Relaxed crystal structures

YbCrAs (P4/nmm), relaxed in r2SCAN:
{"group": "P4/nmm", "origin": 2, "cell": {"a": 4.082, "c": 7.15}, "sites": [["Cr", "2a", 0.75, 0.25, 0], ["Yb", "2c", 0.25, 0.25, 0.6637], ["As", "2c", 0.25, 0.25, 0.2426]]}

CrRuAs (Pnma), relaxed in r2SCAN:
{"group": "Pnma", "cell": {"a": 6.323, "b": 3.93, "c": 7.167}, "sites": [["Cr", "4c", 0.0271, 0.25, 0.1822], ["Ru", "4c", 0.1466, 0.25, 0.5625], ["As", "4c", 0.266, 0.25, 0.8796]]}

MgCrAs (P4/nmm), relaxed in r2SCAN:
{"group": "P4/nmm", "origin": 2, "cell": {"a": 4.402, "c": 6.054}, "sites": [["Cr", "2a", 0.75, 0.25, 0], ["Mg", "2b", 0.75, 0.25, 0.5], ["As", "2c", 0.25, 0.25, 0.2462]]}

CrFeAs (Pnma), relaxed in r2SCAN:
{"group": "Pnma", "cell": {"a": 6.526, "b": 3.69, "c": 7.279}, "sites": [["Cr", "4c", 0.043, 0.25, 0.1753], ["Fe", "4c", 0.1106, 0.25, 0.5544], ["As", "4c", 0.2383, 0.25, 0.8644]]}
